Relaxed point defects in PCuN2 (I-42d)

Each is one defect in a periodic cell, named by the atoms that it adds and removes. Nearby atoms may have rearranged, and its site needn't be the most stable one. Unless it was free, the lattice is the bulk crystal's, which may come from another functional.

One N vacancy (Cu24N47P24, charge -3), loosely relaxed in r2SCAN:
95
Lattice="4.4607 -4.4607 7.6917 -4.4607 4.4607 7.6917 -4.4607 -8.9215 0" pbc="T T T"
P -4.32 -8.758 0.117
N -0.747 -1.142 0.941
P -4.32 -6.854 1.785
P -0.019 -2.217 1.887
Cu -2.246 -4.539 1.983
N 1.13 -1.471 2.841
N -5.58 -7.45 2.928
N -1.103 -2.967 2.893
N -3.389 -5.846 3.063
Cu -4.389 -8.857 3.696
Cu -0.007 -4.472 3.833
Cu -4.505 -4.411 3.837
P -2.204 2.193 3.842
P -2.253 -6.617 3.884
P -2.202 -2.225 3.858
N 1.474 -3.338 4.748
N -1.496 -10.026 4.784
N -2.947 -7.782 4.841
N -5.946 -5.591 4.777
N -2.926 -3.313 4.847
N -1.469 -1.108 4.815
N -2.968 1.094 4.824
N -1.452 -5.555 4.876
P -6.73 -4.527 5.741
P 2.243 -4.439 5.738
P -2.214 -8.913 5.76
Cu -4.468 -6.683 5.781
Cu 0.033 -6.703 5.788
P -2.212 -4.438 5.796
Cu -4.476 -2.261 5.775
Cu 0.023 -2.229 5.762
P -2.223 -0.004 5.772
N -7.88 -5.3 6.555
N 3.333 -3.714 6.645
N -3.334 -9.65 6.721
N -1.09 -8.186 6.714
N -3.328 -5.177 6.749
N 1.111 -5.182 6.699
N -5.583 -3.766 6.676
N -3.339 -0.747 6.735
N -1.115 0.724 6.747
N -1.103 -3.704 6.767
Cu -2.174 -11.19 7.661
P -4.446 -8.926 7.687
P -0.007 -8.933 7.721
Cu -2.218 -6.692 7.689
Cu 2.259 -6.664 7.705
Cu -6.724 -6.601 7.653
P -4.498 -4.462 7.674
P 0.031 -4.456 7.691
Cu -2.24 -2.232 7.718
P -4.455 -0.013 7.703
Cu -6.976 -2.423 7.89
N 0.76 -7.788 8.64
N -5.181 -5.596 8.635
N -0.744 -10.003 8.664
N -3.716 -7.817 8.659
N -0.706 -5.57 8.655
N -3.773 -3.348 8.651
N 0.753 -3.345 8.656
N -5.19 -1.107 8.659
N -0.712 -1.121 8.654
N -3.711 1.105 8.653
Cu -6.989 -4.279 9.422
Cu -2.2 -8.951 9.594
P -4.458 -6.683 9.6
P 0.032 -6.69 9.616
Cu -2.24 -4.462 9.589
Cu 2.291 -4.436 9.628
P -4.506 -2.235 9.623
P 0.02 -2.241 9.62
Cu -2.227 -0.007 9.61
N -5.571 -7.413 10.565
N -1.106 -7.404 10.564
N -3.341 -5.957 10.571
N 1.131 -5.959 10.593
N -1.121 -2.983 10.556
N -5.577 -2.928 10.64
N -3.347 -1.517 10.555
N 1.108 -1.516 10.595
P -6.696 -6.671 11.512
P -2.228 -6.703 11.535
Cu -4.474 -4.451 11.517
P -2.241 -2.247 11.521
Cu -0.002 -0.008 11.504
Cu 0.01 -4.46 11.556
N -2.958 -7.819 12.465
N -1.5 -5.588 12.504
N -2.954 -3.369 12.497
N -1.53 -1.118 12.452
Cu -0.08 -2.267 13.446
P -2.23 -4.482 13.475
Cu -4.398 -6.749 13.617
N -3.331 -5.22 14.446
N -1.112 -3.754 14.425

One N vacancy (Cu24N47P24, charge +1), loosely relaxed in r2SCAN:
95
Lattice="4.4607 -4.4607 7.6917 -4.4607 4.4607 7.6917 -4.4607 -8.9215 0" pbc="T T T"
N -0.705 -1.134 0.897
Cu -2.199 -4.477 1.924
P 0.017 -2.245 1.89
P -4.333 -6.612 1.975
N 1.132 -1.47 2.843
N -5.508 -7.407 2.859
N -1.099 -2.956 2.863
N -3.346 -5.819 3.036
Cu -4.436 -8.896 3.742
P -6.648 -6.7 3.82
Cu 0.001 -4.453 3.828
P -2.2 -2.212 3.837
P -2.216 -6.654 3.908
Cu -4.436 -4.356 3.931
N -1.487 -10.024 4.802
N -2.958 -7.792 4.834
N -5.903 -5.57 4.759
N -2.926 -3.317 4.82
N 1.498 -3.329 4.797
N -1.45 -1.105 4.792
N -2.916 1.101 4.779
N -1.457 -5.565 4.866
P -6.685 -4.493 5.71
P 2.229 -4.464 5.744
P -2.222 -8.92 5.783
Cu -4.454 -6.696 5.8
Cu 0.023 -6.708 5.785
P -2.216 -4.438 5.801
Cu -4.464 -2.273 5.765
Cu 0.013 -2.23 5.773
P -2.206 -0.013 5.763
N -7.817 -5.343 6.562
N -3.321 -9.67 6.747
N -1.108 -8.185 6.748
N -3.373 -5.16 6.727
N 1.123 -5.183 6.723
N 3.385 -3.761 6.696
N -3.343 -0.743 6.706
N -1.099 0.718 6.731
N -5.668 -3.719 6.769
N -1.108 -3.706 6.761
P -8.812 -4.522 7.598
Cu -2.095 -11.179 7.728
P -4.445 -8.93 7.699
P 0.005 -8.9 7.716
Cu -6.661 -6.696 7.659
Cu -2.243 -6.669 7.713
Cu 2.232 -6.689 7.668
P -4.502 -4.452 7.699
P 0.019 -4.448 7.698
Cu -2.241 -2.218 7.712
P -4.462 -0.025 7.682
Cu -7.25 -2.579 7.854
N -5.218 -1.119 8.633
N -3.709 1.1 8.631
N -0.726 -9.99 8.717
N -3.729 -7.796 8.655
N 0.757 -7.789 8.661
N -5.226 -5.567 8.661
N -0.718 -5.565 8.652
N -3.764 -3.341 8.652
N 0.768 -3.343 8.657
N -0.72 -1.118 8.665
Cu -7.029 -4.267 9.517
Cu -2.241 -8.907 9.627
P -4.472 -6.674 9.61
P 0.017 -6.67 9.618
Cu -2.245 -4.457 9.597
Cu 2.349 -4.448 9.559
P -4.5 -2.224 9.601
P 0.011 -2.242 9.616
Cu -2.228 -0.014 9.621
N -5.648 -2.957 10.548
N -5.576 -7.418 10.576
N -1.108 -7.411 10.569
N -3.354 -5.947 10.577
N 1.139 -5.936 10.575
N -1.118 -2.977 10.568
N -3.377 -1.519 10.58
N 1.136 -1.512 10.574
P -6.684 -6.676 11.529
P -2.239 -6.69 11.527
Cu 0.002 -4.464 11.543
Cu -4.48 -4.431 11.54
P -2.25 -2.255 11.527
Cu -0.008 -0.016 11.504
N -2.971 -7.826 12.468
N -1.505 -5.601 12.517
N -2.973 -3.373 12.507
N -1.511 -1.128 12.475
Cu -0.007 -2.332 13.346
Cu -4.461 -6.704 13.55
P -2.235 -4.491 13.472
N -1.12 -3.738 14.416
N -3.34 -5.238 14.471

One N vacancy (Cu24N47P24, charge -1), loosely relaxed in r2SCAN:
95
Lattice="4.4607 -4.4607 7.6917 -4.4607 4.4607 7.6917 -4.4607 -8.9215 0" pbc="T T T"
N -0.739 -1.215 0.87
Cu -2.201 -4.486 1.925
P -0.008 -2.265 1.882
P -4.249 -6.577 1.952
N -5.481 -7.381 2.849
N 1.109 -1.491 2.844
N -1.1 -2.984 2.886
N -3.346 -5.756 3.105
Cu -4.413 -8.869 3.724
P -2.237 -11.134 3.836
P -6.623 -6.706 3.803
P -2.226 -6.617 3.912
Cu 0.011 -4.462 3.854
Cu -4.488 -4.312 3.927
P -2.191 -2.221 3.851
N -1.5 -10.016 4.79
N -2.954 -7.774 4.837
N -5.9 -5.574 4.753
N 1.504 -3.332 4.803
N -1.432 -1.114 4.798
N -2.892 1.085 4.755
N -1.445 -5.559 4.897
N -2.915 -3.303 4.851
P -6.703 -4.525 5.711
P -2.197 -0.013 5.749
P -2.224 -8.908 5.772
Cu -4.462 -6.69 5.805
Cu 0.034 -6.71 5.792
P 2.247 -4.468 5.755
P -2.214 -4.432 5.813
Cu -4.496 -2.286 5.758
Cu 0.024 -2.239 5.786
N -7.833 -5.396 6.502
N -3.319 -9.661 6.742
N -1.112 -8.171 6.736
N -3.365 -5.162 6.742
N 1.116 -5.182 6.717
N 3.397 -3.789 6.698
N -3.336 -0.747 6.695
N -1.1 0.716 6.733
N -5.668 -3.745 6.757
N -1.107 -3.702 6.781
P -8.753 -4.558 7.633
Cu -2.065 -11.201 7.721
P -4.441 -8.93 7.695
P -0.016 -8.892 7.723
Cu -6.679 -6.682 7.666
Cu -2.242 -6.67 7.722
Cu 2.221 -6.709 7.671
P -4.515 -4.457 7.695
P 0.03 -4.448 7.703
Cu -2.248 -2.217 7.718
P -4.457 -0.032 7.672
Cu -7.196 -2.49 7.874
N -5.213 -1.123 8.624
N -3.706 1.074 8.64
N -0.742 -9.94 8.738
N -3.735 -7.797 8.66
N 0.758 -7.774 8.653
N -5.227 -5.574 8.662
N -0.709 -5.559 8.662
N -3.778 -3.345 8.655
N 0.773 -3.344 8.661
N -0.712 -1.121 8.661
Cu -7.114 -4.287 9.454
Cu -2.248 -8.892 9.612
P -4.48 -6.675 9.613
P 0.032 -6.666 9.627
Cu -2.249 -4.46 9.593
Cu 2.405 -4.411 9.553
P -4.513 -2.226 9.606
P 0.022 -2.243 9.619
Cu -2.222 -0.02 9.613
N -5.584 -7.416 10.577
N -1.107 -7.385 10.571
N -3.362 -5.949 10.58
N 1.155 -5.938 10.584
N -1.122 -2.979 10.557
N -5.647 -2.93 10.567
N -3.376 -1.519 10.571
N 1.133 -1.518 10.58
P -2.246 -6.697 11.532
Cu -4.503 -4.419 11.52
P -2.251 -2.253 11.521
Cu -0.007 -0.016 11.493
Cu 0.002 -4.46 11.553
N -2.971 -7.834 12.466
N -1.519 -5.598 12.514
N -2.977 -3.375 12.494
N -1.523 -1.13 12.461
Cu -0.053 -2.364 13.349
P -2.25 -4.49 13.471
Cu -4.452 -6.728 13.579
N -1.118 -3.761 14.405
N -3.364 -5.217 14.455

One N vacancy (Cu24N47P24, charge -2, atomic moments summing to 0.6 μB), loosely relaxed in r2SCAN:
95
Lattice="4.4607 -4.4607 7.6917 -4.4607 4.4607 7.6917 -4.4607 -8.9215 0" pbc="T T T"
N -0.732 -1.207 0.874
P -4.195 -6.628 1.943
Cu -2.202 -4.482 1.919
P -0.01 -2.259 1.885
N -5.495 -7.383 2.846
N -1.109 -2.983 2.887
N 1.102 -1.534 2.873
N -3.326 -5.75 3.098
Cu -4.417 -8.868 3.74
P -6.622 -6.7 3.789
P 2.217 -2.232 3.845
P -2.223 -6.616 3.913
Cu 0.008 -4.463 3.858
Cu -4.485 -4.32 3.904
P -2.197 -2.221 3.85
N -5.9 -5.572 4.747
N -1.503 -10.026 4.796
N -2.949 -7.771 4.848
N 1.502 -3.352 4.813
N -1.439 -1.114 4.799
N -2.895 1.092 4.751
N -1.444 -5.553 4.9
N -2.921 -3.302 4.855
P -6.704 -4.524 5.708
P -2.201 -0.005 5.744
P -2.224 -8.913 5.775
Cu -4.465 -6.687 5.796
Cu 0.032 -6.713 5.792
P 2.246 -4.485 5.768
P -2.218 -4.43 5.814
Cu -4.502 -2.279 5.76
Cu 0.025 -2.241 5.786
N -7.815 -5.403 6.506
N -3.325 -9.665 6.74
N -1.119 -8.171 6.739
N -3.365 -5.158 6.747
N 1.104 -5.198 6.721
N 3.383 -3.805 6.697
N -3.339 -0.738 6.693
N -1.101 0.716 6.73
N -5.661 -3.742 6.752
N -1.108 -3.704 6.783
P -8.704 -4.517 7.642
Cu -2.011 -11.223 7.736
P -4.443 -8.932 7.69
P -0.017 -8.898 7.728
Cu -6.682 -6.678 7.677
Cu -2.241 -6.673 7.714
Cu 2.236 -6.703 7.701
P -4.519 -4.457 7.701
P 0.029 -4.453 7.707
Cu -2.254 -2.215 7.71
P -4.462 -0.023 7.67
Cu -7.23 -2.582 7.788
N -5.207 -1.115 8.624
N -3.708 1.077 8.638
N -0.738 -9.947 8.74
N -3.738 -7.801 8.66
N 0.752 -7.768 8.654
N -5.221 -5.579 8.661
N -0.717 -5.555 8.669
N -3.779 -3.34 8.653
N 0.773 -3.344 8.657
N -0.716 -1.123 8.653
Cu 2.435 -4.408 9.542
Cu -2.237 -8.897 9.594
P -4.483 -6.679 9.613
P 0.028 -6.665 9.629
Cu -2.257 -4.456 9.596
Cu -7.155 -4.22 9.552
P -4.515 -2.218 9.604
P 0.024 -2.242 9.611
Cu -2.225 -0.016 9.607
N -1.122 -2.976 10.549
N -5.582 -7.424 10.58
N -1.111 -7.38 10.573
N -3.363 -5.951 10.577
N 1.146 -5.939 10.59
N -5.629 -2.926 10.58
N -3.369 -1.513 10.56
N 1.121 -1.51 10.577
P -2.247 -6.692 11.535
Cu -4.505 -4.426 11.523
P -2.249 -2.248 11.512
Cu -0.011 -0.016 11.499
Cu 0.001 -4.456 11.554
N -2.969 -7.834 12.458
N -1.523 -5.587 12.512
N -2.976 -3.364 12.479
N -1.522 -1.135 12.459
Cu -0.048 -2.35 13.353
P -2.258 -4.473 13.471
Cu -4.455 -6.732 13.566
N -3.371 -5.174 14.438
N -1.115 -3.751 14.398

One N vacancy (Cu24N47P24, charge -4, atomic moments summing to 0.7 μB), loosely relaxed in r2SCAN:
95
Lattice="4.4607 -4.4607 7.6917 -4.4607 4.4607 7.6917 -4.4607 -8.9215 0" pbc="T T T"
P -4.158 -8.745 0.343
N -0.765 -1.172 0.975
P -4.195 -6.888 1.563
P -0.044 -2.244 1.919
Cu -2.251 -4.512 1.971
N -5.586 -7.46 2.879
N -1.132 -3.007 2.915
N 1.086 -1.554 2.904
N -3.358 -5.841 3.01
Cu -4.346 -8.817 3.62
Cu -4.509 -4.444 3.783
P -2.181 2.181 3.807
P -2.265 -6.61 3.859
Cu -0.003 -4.48 3.863
P -2.221 -2.239 3.868
P 2.204 -2.236 3.853
N -1.521 -10.022 4.78
N -2.957 -7.771 4.822
N -5.939 -5.591 4.761
N 1.464 -3.363 4.78
N -1.491 -1.122 4.82
N -2.977 1.109 4.821
N -1.461 -5.566 4.877
N -2.949 -3.328 4.855
P -2.233 -8.904 5.743
P -6.723 -4.544 5.75
Cu -4.472 -6.686 5.751
Cu 0.034 -6.693 5.776
P -2.22 -4.451 5.795
P 2.264 -4.425 5.789
Cu -4.489 -2.252 5.767
Cu 0.01 -2.234 5.773
P -2.236 0.002 5.754
N -7.835 -5.295 6.611
N -3.35 -9.637 6.71
N -1.127 -8.148 6.694
N 1.103 -5.191 6.713
N -5.573 -3.763 6.682
N 3.331 -3.707 6.69
N -3.349 -0.741 6.726
N -1.126 0.725 6.737
N -3.336 -5.189 6.752
N -1.118 -3.715 6.771
Cu -2.163 -11.195 7.653
P -4.457 -8.921 7.681
P -0.041 -8.91 7.685
Cu -2.234 -6.691 7.703
Cu 2.263 -6.664 7.733
Cu -6.727 -6.647 7.653
P -4.494 -4.47 7.681
P 0.025 -4.457 7.696
Cu -2.245 -2.222 7.703
P -4.467 -0.006 7.692
Cu -6.869 -2.407 7.837
N -0.77 -9.985 8.621
N 0.738 -7.778 8.617
N -5.2 -1.122 8.631
N -0.72 -1.115 8.649
N -3.734 -7.813 8.661
N -5.185 -5.591 8.656
N -0.719 -5.562 8.668
N -3.765 -3.35 8.652
N 0.736 -3.342 8.655
N -3.731 1.083 8.673
Cu -6.866 -4.299 9.478
Cu -2.195 -8.958 9.569
P -4.47 -6.693 9.619
P 0.022 -6.695 9.612
Cu -2.244 -4.458 9.601
Cu 2.3 -4.445 9.641
P -4.501 -2.23 9.614
P 0.022 -2.23 9.616
Cu -2.226 0.003 9.599
N -3.351 -1.502 10.545
N -5.577 -7.421 10.587
N -1.115 -7.403 10.564
N -3.35 -5.962 10.582
N 1.115 -5.972 10.601
N -1.124 -2.963 10.552
N -5.574 -2.933 10.625
N 1.106 -1.506 10.592
P -2.233 -6.707 11.542
Cu -4.488 -4.454 11.519
P -2.235 -2.216 11.518
Cu 0.01 -0.011 11.533
Cu 0.008 -4.45 11.555
N -2.943 -7.828 12.476
N -1.511 -5.574 12.496
N -2.958 -3.34 12.466
N -1.529 -1.107 12.47
P -2.247 -4.449 13.452
Cu -0.07 -2.215 13.492
Cu -4.335 -6.806 13.72
N -3.38 -5.134 14.373
N -1.118 -3.746 14.411

One P vacancy (Cu24N48P23, charge -5), loosely relaxed in r2SCAN:
95
Lattice="4.4607 -4.4607 7.6917 -4.4607 4.4607 7.6917 -4.4607 -8.9215 0" pbc="T T T"
N -3.567 -7.596 0.954
N -0.885 -1.319 0.959
P -4.329 -6.646 1.879
Cu -2.23 -4.461 1.917
P -0.129 -2.276 1.88
N -5.499 -7.385 2.817
N 1.039 -1.542 2.823
N -3.32 -5.842 2.974
N -1.139 -3.082 2.973
Cu -4.459 -8.921 3.707
P -6.602 -6.706 3.801
P 2.146 -2.216 3.804
P -2.227 -6.646 3.861
Cu -0.03 -4.545 3.856
Cu -4.427 -4.374 3.855
P -2.231 -2.276 3.861
N -1.585 -9.998 4.717
N -5.827 -5.579 4.689
N 1.371 -3.34 4.695
N -2.869 1.078 4.715
N -2.983 -7.769 4.801
N -1.475 -1.151 4.801
N -1.496 -5.576 4.887
N -2.964 -3.343 4.888
P -2.249 -8.922 5.712
P -2.211 0 5.713
Cu -4.462 -6.689 5.768
Cu 0.038 -6.705 5.803
P -6.643 -4.597 5.78
P -2.231 -4.461 5.825
P 2.179 -4.329 5.785
Cu -4.5 -2.219 5.804
Cu 0.003 -2.232 5.769
N -3.356 -9.628 6.716
N -1.134 -8.194 6.696
N -7.62 -5.364 6.668
N 1.023 -5.155 6.687
N -5.491 -3.77 6.69
N 3.144 -3.564 6.687
N -3.326 -0.73 6.694
N -1.107 0.708 6.719
N -3.315 -5.223 6.796
N -1.149 -3.7 6.799
Cu -2.228 -11.053 7.629
Cu -2.234 2.145 7.625
P -0.006 -8.913 7.667
Cu -2.204 -6.719 7.71
Cu 2.136 -6.686 7.746
P -4.462 -4.473 7.719
P -0.001 -4.447 7.72
Cu -6.591 -2.225 7.733
Cu -2.253 -2.2 7.711
P -4.451 -0.008 7.668
P 0 0.002 7.695
N 0.714 -7.779 8.624
N -5.171 -1.14 8.628
N -0.71 -9.953 8.683
N -3.745 -7.802 8.667
N -5.18 -5.564 8.7
N -0.736 -5.563 8.692
N -3.723 -3.355 8.689
N 0.72 -3.354 8.697
N -0.714 -1.115 8.669
N -3.744 1.033 8.684
Cu -7.125 -4.745 9.086
Cu 2.666 -4.17 9.07
Cu -2.234 -8.932 9.578
P -4.489 -6.691 9.644
P 0.014 -6.69 9.639
P -4.473 -2.231 9.64
P 0.029 -2.23 9.644
Cu -2.223 0.008 9.58
Cu -2.23 -4.46 9.667
N -5.605 -7.424 10.584
N -1.137 -7.426 10.556
N -3.365 -5.987 10.618
N 1.086 -6.019 10.644
N -5.545 -2.904 10.642
N -1.096 -2.935 10.617
N -3.323 -1.496 10.56
N 1.145 -1.498 10.584
Cu -4.496 -4.464 11.535
Cu 0.042 -4.455 11.535
Cu -4.462 -8.919 11.629
P -2.237 -6.736 11.563
P -2.221 -2.183 11.565
N -2.896 -7.871 12.507
N -1.509 -5.58 12.481
N -2.948 -3.337 12.485
N -1.559 -1.048 12.508
P -2.23 -4.461 13.451
Cu -4.145 -7.136 13.991
Cu -0.317 -1.821 13.979
N -3.368 -5.166 14.376
N -1.09 -3.76 14.378

One P vacancy (Cu24N48P23, charge -4, atomic moments summing to 0.9 μB), loosely relaxed in r2SCAN:
95
Lattice="4.4607 -4.4607 7.6917 -4.4607 4.4607 7.6917 -4.4607 -8.9215 0" pbc="T T T"
N -3.567 -7.547 0.899
N -0.865 -1.381 0.886
P -4.354 -6.618 1.862
Cu -2.23 -4.462 1.913
P -0.1 -2.308 1.863
N -5.509 -7.387 2.786
N 1.046 -1.549 2.804
N -3.317 -5.864 2.938
N -1.146 -3.059 2.935
Cu 0.001 0 3.688
P -6.613 -6.71 3.792
P -2.223 -6.661 3.842
Cu -0.044 -4.534 3.83
Cu -4.415 -4.382 3.831
P -2.237 -2.258 3.84
P 2.155 -2.219 3.805
N -1.581 -10.011 4.725
N -5.813 -5.587 4.673
N 1.36 -3.339 4.689
N -2.876 1.09 4.721
N -2.986 -7.78 4.779
N -1.473 -1.141 4.779
N -1.499 -5.574 4.855
N -2.964 -3.342 4.856
P -2.25 -8.923 5.706
P -2.209 0.003 5.705
Cu -4.451 -6.699 5.76
Cu 0.014 -6.708 5.791
P -6.594 -4.59 5.759
P -2.233 -4.46 5.8
P 2.131 -4.337 5.78
Cu -4.485 -2.216 5.793
Cu -0.01 -2.225 5.764
N -3.365 -9.625 6.702
N -1.14 -8.188 6.687
N -7.557 -5.34 6.696
N 0.991 -5.165 6.687
N -5.461 -3.766 6.685
N 3.064 -3.58 6.743
N -3.318 -0.737 6.684
N -1.105 0.712 6.709
N -3.309 -5.228 6.777
N -1.158 -3.696 6.78
Cu -2.275 -11.028 7.654
P -0.009 -8.899 7.658
Cu -2.212 -6.722 7.702
Cu 2.071 -6.685 7.714
P -4.435 -4.479 7.721
P -0.033 -4.442 7.724
Cu -6.537 -2.211 7.68
Cu -2.248 -2.198 7.701
P -4.441 -0.02 7.659
P -0.003 0.004 7.691
Cu -2.188 2.154 7.652
N 0.698 -7.77 8.636
N -5.157 -1.145 8.634
N -0.731 -9.943 8.667
N -3.746 -7.802 8.667
N -5.167 -5.563 8.697
N -0.764 -5.559 8.694
N -3.702 -3.359 8.69
N 0.697 -3.353 8.691
N -0.717 -1.113 8.667
N -3.713 1.019 8.671
Cu 2.808 -4.163 8.966
Cu -7.211 -4.721 9.085
Cu -2.247 -8.92 9.579
P -4.486 -6.691 9.646
P -0.009 -6.678 9.645
P -4.454 -2.24 9.644
P 0.023 -2.23 9.643
Cu -2.209 -0.004 9.584
Cu -2.233 -4.458 9.691
N -5.601 -7.431 10.588
N -1.146 -7.423 10.572
N -3.372 -5.989 10.634
N 1.081 -6 10.626
N -5.543 -2.92 10.624
N -1.092 -2.928 10.633
N -3.318 -1.496 10.575
N 1.141 -1.493 10.584
Cu 0.031 -4.458 11.546
P -2.246 -6.729 11.578
Cu -4.488 -4.458 11.552
P -2.215 -2.185 11.579
Cu -0.001 0 11.635
N -2.904 -7.871 12.532
N -1.514 -5.581 12.496
N -2.943 -3.329 12.502
N -1.555 -1.046 12.543
P -2.226 -4.456 13.468
Cu -0.378 -1.556 14.229
Cu -4.067 -7.515 14.277
N -3.358 -5.138 14.399
N -1.083 -3.77 14.392

One interstitial N atom (Cu24N49P24, charge +1), loosely relaxed in r2SCAN:
97
Lattice="4.4607 -4.4607 7.6917 -4.4607 4.4607 7.6917 -4.4607 -8.9215 0" pbc="T T T"
N -3.939 -7.804 0.962
N -0.794 -1.157 0.955
Cu -2.244 -4.458 1.928
P -0.012 -2.235 1.923
P -4.586 -6.606 1.992
N -5.643 -7.418 2.914
N -3.367 -5.974 2.874
N -1.117 -2.961 2.89
N 1.11 -1.475 2.873
Cu -4.467 -4.48 3.829
Cu -0.019 -4.469 3.828
P -2.239 -2.227 3.843
P 2.213 -2.247 3.841
Cu -0.033 0.012 3.846
P -2.238 -6.682 3.857
N -1.516 -10.051 4.807
N -2.975 -7.806 4.8
N -5.996 -5.588 4.814
N -1.51 -5.558 4.799
N 1.458 -3.353 4.783
N -2.973 -3.34 4.8
N -1.51 -1.106 4.803
N -3.008 1.11 4.829
P 2.173 -4.476 5.739
Cu -4.433 -2.205 5.746
P -2.249 -8.925 5.765
Cu -4.469 -6.69 5.772
Cu -0.026 -6.681 5.787
P -6.708 -4.465 5.765
P -2.234 -4.45 5.765
Cu -0.011 -2.225 5.775
P -2.243 0 5.774
N -5.514 -3.754 6.641
N -3.361 -9.66 6.721
N -1.119 -8.193 6.709
N -7.833 -5.175 6.746
N -3.328 -5.206 6.725
N 1.081 -5.203 6.722
N -1.126 -3.718 6.732
N 3.279 -3.732 6.699
N -3.353 -0.736 6.738
N -1.126 0.735 6.73
Cu -6.427 -2.13 7.422
P 4.333 -4.541 7.628
P -0.017 -8.91 7.689
Cu -6.694 -6.682 7.69
Cu -2.228 -6.7 7.68
Cu 2.18 -6.725 7.669
P -4.445 -4.479 7.674
P -0.022 -4.461 7.695
Cu -2.241 -2.234 7.687
Cu 2.2 -2.222 7.683
P -4.452 0.018 7.7
P -0.015 -0.01 7.686
N -3.724 -7.829 8.649
N -5.167 -5.612 8.622
N -3.756 -3.345 8.649
N -0.75 -1.122 8.646
N -3.719 1.138 8.648
N -0.79 -9.995 8.655
N 0.716 -7.808 8.658
N -0.752 -5.576 8.659
N -7.088 -3.352 8.659
N 0.723 -3.348 8.652
N -5.171 -1.078 8.687
Cu -2.263 -8.904 9.643
P -4.454 -6.717 9.604
P -0.016 -6.689 9.62
Cu -2.249 -4.457 9.611
Cu 2.211 -4.459 9.622
P -4.445 -2.217 9.627
P -0.022 -2.235 9.61
Cu -2.227 0.001 9.621
Cu -6.416 -4.563 9.899
N -5.587 -7.432 10.568
N -1.122 -7.429 10.591
N -3.355 -5.968 10.575
N 1.105 -5.96 10.573
N -1.129 -2.978 10.573
N -3.327 -1.487 10.57
N 1.073 -1.493 10.588
N -5.509 -2.939 10.667
P -2.243 -6.696 11.541
Cu -0.01 -4.468 11.524
P -2.234 -2.238 11.533
Cu -0.019 0.013 11.549
Cu -4.428 -4.491 11.55
P 2.163 -2.228 11.566
N -2.982 -7.8 12.514
N -1.513 -5.57 12.497
N -2.976 -3.341 12.505
N -1.515 -1.122 12.497
Cu -4.486 -6.681 13.473
P -2.236 -4.446 13.459
Cu -0.019 -2.216 13.479
N -3.346 -5.205 14.434
N -1.119 -3.724 14.427

One interstitial N atom (Cu24N49P24, charge -1), loosely relaxed in r2SCAN:
97
Lattice="4.4607 -4.4607 7.6917 -4.4607 4.4607 7.6917 -4.4607 -8.9215 0" pbc="T T T"
P -4.438 -8.888 0.009
N -3.688 -7.748 0.932
N -1.296 -3.33 0.97
N -0.704 -1.024 0.982
P -0.107 -2.375 1.839
P -4.456 -6.674 1.903
Cu -2.199 -4.531 2.055
N -5.552 -7.408 2.881
N -3.341 -5.935 2.886
N 1.073 -1.523 2.853
N -1.008 -2.973 3.182
P -6.674 -6.691 3.848
P 2.186 -2.221 3.806
Cu -0.031 -0.065 3.808
P -2.235 -6.709 3.851
Cu -4.468 -4.451 3.866
Cu 0.052 -4.535 3.867
P -2.237 -2.248 3.927
N -1.52 -10.037 4.785
N -2.996 -7.813 4.789
N -5.948 -5.566 4.806
N -1.52 -5.59 4.82
N 1.5 -3.334 4.816
N -2.955 1.133 4.801
N -3.009 -3.353 4.869
N -1.549 -1.093 4.859
P -2.255 -8.93 5.74
Cu -0.002 -6.684 5.737
Cu -4.467 -6.696 5.788
P -6.676 -4.453 5.774
P -2.245 -4.475 5.79
P 2.246 -4.434 5.752
Cu -4.476 -2.161 5.825
Cu -0.016 -2.212 5.773
P -2.285 0.015 5.821
N -3.351 -9.658 6.723
N -1.139 -8.194 6.688
N -7.791 -5.173 6.736
N 1.13 -5.194 6.728
N -5.559 -3.73 6.736
N -1.114 -3.741 6.735
N 3.368 -3.709 6.713
N -1.104 0.736 6.723
N -3.345 -5.218 6.75
N -3.396 -0.685 6.777
Cu 2.26 -6.592 7.578
P -0.026 -8.905 7.666
Cu -2.226 -6.706 7.685
Cu -6.635 -6.648 7.672
P -4.456 -4.473 7.705
P -0.001 -4.461 7.702
Cu -6.671 -2.19 7.668
Cu -2.276 -2.183 7.655
Cu 2.231 -2.234 7.679
P -0.006 -0.001 7.683
P -4.571 0.164 7.791
N -0.742 -10.04 8.627
N 0.601 -7.799 8.633
N -5.179 -1.185 8.636
N -0.716 -1.131 8.643
N -3.73 -7.812 8.652
N -5.192 -5.576 8.664
N -0.732 -5.56 8.673
N -3.702 -3.386 8.676
N 0.752 -3.351 8.653
N -3.468 1.124 8.661
Cu -2.234 -8.924 9.615
P -4.474 -6.703 9.617
P -0.02 -6.709 9.622
Cu -2.214 -4.473 9.616
Cu 2.243 -4.479 9.637
P -4.459 -2.254 9.599
P 0.014 -2.233 9.611
Cu -2.171 -0.041 9.631
Cu -6.74 -4.504 9.657
N -5.568 -7.426 10.596
N -1.133 -7.437 10.584
N -3.352 -5.973 10.567
N 1.138 -6.014 10.574
N -5.584 -2.977 10.575
N -1.098 -2.962 10.578
N -3.345 -1.507 10.558
N 1.133 -1.501 10.568
P -2.251 -6.707 11.531
Cu -4.478 -4.486 11.528
Cu 0.03 -4.491 11.515
P -2.23 -2.224 11.516
Cu 0.008 -0.013 11.527
N -2.993 -3.342 12.442
N -2.971 -7.812 12.506
N -1.522 -5.59 12.46
N -1.508 -1.104 12.483
P -2.225 -4.438 13.395
Cu 0.056 -2.145 13.438
Cu -4.454 -6.65 13.456
N -1.012 -3.703 14.143
N -3.325 -5.143 14.412
